Relaxed structures: P42/mnm ZnF2(110) on F-43m ZnS(110)

3 cells of ZnF2(110) on 3 of ZnS(110), with [1-10] along [1-1-2]; the film is strained by −0.7% and −1.0% in the plane and +0.8% along its normal. The learned potential PET-MAD placed the film on the substrate, for up to three pairs of terminations. DFT then relaxed up to 6 Å on each side of the interface, with the rest of the substrate held and the rest of the film rigid, and the same atoms of each slab alone.

The interface (72 F, 30 S and 66 Zn atoms), relaxed in r2SCAN+rVV10:
168
Lattice="3.7975 5.3705 0 -7.595 5.3705 0 0 0 51.2" pbc="T T F"
S -3.799 4.121 6.712
S -0.002 4.121 6.712
S -3.799 9.491 6.712
Zn -1.902 3.067 7.277
Zn 1.896 3.067 7.277
Zn -1.902 8.438 7.277
Zn -3.796 5.366 8.652
Zn 0.002 5.366 8.652
Zn -3.796 10.737 8.652
S -1.898 1.343 8.754
S -5.695 6.714 8.754
S -1.898 6.714 8.754
S -3.796 4.047 10.611
S 0.001 4.047 10.611
S -3.796 9.418 10.611
Zn -1.898 2.696 10.66
Zn 1.9 2.696 10.66
Zn -1.898 8.066 10.66
Zn 0 0 12.531
S -1.899 1.343 12.531
Zn -3.798 5.37 12.531
Zn 0 5.37 12.531
S -5.696 6.713 12.531
S -1.899 6.713 12.531
Zn -1.899 2.685 14.43
Zn 1.899 2.685 14.43
S -3.797 4.028 14.43
S 0 4.028 14.43
Zn -1.899 8.056 14.43
S -3.798 9.398 14.43
Zn 0 0 16.328
S -1.899 1.343 16.328
Zn -3.798 5.37 16.328
Zn 0 5.37 16.328
S -5.696 6.713 16.328
S -1.899 6.713 16.328
Zn -1.899 2.685 18.227
Zn 1.899 2.685 18.227
S -3.797 4.028 18.227
S 0 4.028 18.227
Zn -1.899 8.056 18.227
S -3.798 9.398 18.227
Zn -3.811 5.43 20.06
Zn 0.035 5.406 20.102
Zn 3.784 5.351 20.12
S -1.861 1.383 20.154
S -5.739 6.724 20.161
S -1.885 6.726 20.159
S -3.781 4.007 21.858
S -3.856 9.261 21.938
Zn -1.817 2.805 22.039
S 0.066 4.161 22.073
Zn -1.881 8.065 22.115
Zn 1.812 2.596 22.175
Zn 3.689 5.285 23.714
Zn -3.755 5.436 23.651
Zn 0.12 5.8 23.708
S -1.694 1.564 23.985
S -5.769 6.482 24.008
S -1.944 6.815 24.142
F -3.641 3.876 24.777
F -4.234 9.052 25.068
F 0.514 4.824 25.398
Zn -2.998 7.792 26.199
Zn -1.241 2.273 26.35
F -5.755 4.081 26.519
Zn 2.058 4.123 26.547
Zn -6.104 6.086 26.459
F -4.071 6.122 26.513
F -0.559 0.396 26.598
F 0.782 2.569 26.592
F -1.697 4.224 26.635
Zn -3.739 4.059 26.657
F 0.564 7.423 26.7
Zn -0.537 5.79 26.822
F -1.839 6.908 27.725
F -4.274 8.517 27.732
F 0.873 4.991 27.933
F -1.161 2.325 28.498
F -6.126 5.984 28.494
F -3.691 4.14 28.586
F -1.243 4.899 29.743
Zn 0.139 1.462 29.769
Zn -2.371 3.239 29.834
F 2.829 5.182 29.837
F -3.757 6.663 29.847
Zn -1.768 6.852 29.816
F 0.235 6.994 29.814
Zn -4.29 8.598 29.782
F -2.286 8.791 29.81
F 1.301 3.075 29.856
Zn 0.8 5.042 29.896
Zn -4.942 5.057 29.87
F -1.124 2.356 31.146
F -3.655 4.146 31.146
F -6.187 5.937 31.146
F 0.775 5.042 31.842
F -1.757 6.832 31.842
F -4.289 8.622 31.842
Zn -1.124 2.355 33.163
F 0.888 2.522 33.161
Zn -3.656 4.145 33.163
Zn 2.039 4.146 33.163
F -1.643 4.312 33.161
F 3.192 5.768 33.164
Zn -6.188 5.935 33.163
Zn -0.493 5.936 33.163
F -4.175 6.102 33.161
F 0.661 7.558 33.164
Zn -3.025 7.727 33.163
F -1.871 9.348 33.164
F 0.775 5.042 34.482
F -1.757 6.832 34.482
F -4.288 8.622 34.482
F -1.124 2.357 35.178
F -3.656 4.147 35.178
F -6.187 5.937 35.178
Zn 0.14 1.461 36.499
F 1.294 3.083 36.5
Zn -2.392 3.251 36.499
F -1.238 4.873 36.5
Zn -4.923 5.041 36.499
Zn 0.775 5.04 36.499
F 2.787 5.207 36.497
F -3.77 6.663 36.5
Zn -1.757 6.83 36.499
F 0.255 6.997 36.497
Zn -4.289 8.62 36.499
F -2.276 8.787 36.497
F -1.124 2.356 37.819
F -3.655 4.146 37.819
F -6.187 5.937 37.819
F 0.775 5.042 38.515
F -1.757 6.832 38.515
F -4.289 8.622 38.515
F 0.894 2.525 39.83
Zn 2.041 4.147 39.79
F -1.638 4.315 39.83
F 3.187 5.77 39.824
Zn -0.491 5.938 39.79
F -4.17 6.106 39.83
F 0.656 7.561 39.824
Zn -3.022 7.728 39.79
F -1.876 9.351 39.824
Zn -1.125 2.357 39.875
Zn -3.656 4.147 39.875
Zn -6.188 5.938 39.875
F 0.78 5.047 41.116
F -1.752 6.838 41.116
F -4.283 8.628 41.116
F -1.128 2.351 41.879
F -3.66 4.141 41.879
F -6.191 5.931 41.879
Zn 0.776 5.041 43.08
Zn -1.756 6.831 43.08
Zn -4.288 8.621 43.08
Zn 0.143 1.46 43.325
F 1.335 3.147 43.284
Zn -2.388 3.25 43.325
F -1.197 4.937 43.284
Zn -4.92 5.04 43.325
F 2.748 5.144 43.31
F -3.729 6.727 43.284
F 0.216 6.934 43.31
F -2.315 8.725 43.31
F -1.114 2.366 44.475
F -3.645 4.156 44.475
F -6.177 5.947 44.475

The strained slab of P42/mnm ZnF2(110) alone (72 F and 36 Zn atoms), relaxed in r2SCAN+rVV10:
108
Lattice="3.7975 5.3705 0 -7.595 5.3705 0 0 0 33.6" pbc="T T F"
F 0.785 5.037 7.16
F -1.747 6.827 7.161
F -4.278 8.617 7.161
F -0.553 0.46 8.334
F -3.085 2.25 8.334
F 0.863 2.462 8.348
F -5.617 4.04 8.334
Zn 2.053 4.146 8.306
F -1.669 4.252 8.348
Zn -0.478 5.936 8.306
F -4.201 6.042 8.348
Zn -3.01 7.726 8.306
Zn -1.112 2.355 8.561
Zn -3.644 4.145 8.561
Zn -6.175 5.935 8.561
F 0.79 5.044 9.752
F -1.742 6.834 9.752
F -4.275 8.624 9.752
F -1.116 2.35 10.516
F -3.647 4.14 10.516
F -6.179 5.93 10.516
Zn 0.151 1.457 11.845
F 1.298 3.079 11.797
Zn -2.38 3.247 11.844
F -1.234 4.869 11.797
Zn -4.912 5.037 11.845
Zn 0.785 5.038 11.753
F 2.802 5.206 11.803
F -3.766 6.659 11.797
Zn -1.747 6.828 11.753
F 0.271 6.996 11.803
Zn -4.279 8.618 11.753
F -2.261 8.786 11.803
F -1.115 2.352 13.117
F -3.646 4.142 13.117
F -6.178 5.932 13.117
F 0.784 5.038 13.813
F -1.748 6.828 13.813
F -4.28 8.618 13.813
Zn -1.115 2.351 15.133
F 0.897 2.517 15.131
Zn -3.647 4.141 15.133
Zn 2.048 4.142 15.133
F -1.634 4.308 15.131
F 3.202 5.764 15.134
Zn -6.178 5.931 15.133
Zn -0.484 5.932 15.133
F -4.166 6.098 15.131
F 0.67 7.554 15.134
Zn -3.016 7.722 15.133
F -1.862 9.344 15.134
F 0.784 5.037 16.453
F -1.748 6.827 16.453
F -4.279 8.617 16.453
F -1.115 2.353 17.149
F -3.647 4.143 17.149
F -6.178 5.933 17.149
Zn 0.149 1.457 18.47
F 1.303 3.079 18.471
Zn -2.383 3.247 18.47
F -1.229 4.869 18.471
Zn -4.914 5.037 18.47
Zn 0.784 5.036 18.47
F 2.796 5.203 18.467
F -3.761 6.659 18.471
Zn -1.748 6.826 18.47
F 0.264 6.993 18.467
Zn -4.28 8.616 18.47
F -2.267 8.783 18.467
F -1.115 2.352 19.789
F -3.646 4.142 19.789
F -6.178 5.932 19.789
F 0.784 5.038 20.485
F -1.748 6.828 20.485
F -4.28 8.618 20.485
Zn -1.116 2.353 21.846
F 0.903 2.521 21.801
Zn -3.647 4.143 21.846
Zn 2.05 4.143 21.761
F -1.629 4.311 21.801
F 3.196 5.766 21.794
Zn -6.179 5.933 21.846
Zn -0.482 5.933 21.761
F -4.161 6.101 21.801
F 0.665 7.556 21.794
Zn -3.013 7.723 21.761
F -1.867 9.346 21.794
F 0.789 5.043 23.087
F -1.743 6.833 23.087
F -4.274 8.623 23.087
F -1.119 2.346 23.849
F -3.65 4.136 23.849
F -6.182 5.927 23.849
Zn 0.785 5.037 25.051
Zn -1.747 6.827 25.051
Zn -4.278 8.617 25.051
Zn 0.152 1.455 25.295
F 1.344 3.142 25.255
Zn -2.379 3.245 25.295
F -1.188 4.932 25.255
Zn -4.911 5.035 25.295
F 2.757 5.14 25.281
F -3.72 6.723 25.255
F 0.226 6.93 25.281
F -2.306 8.72 25.281
F -1.105 2.362 26.446
F -3.636 4.152 26.446
F -6.168 5.942 26.446
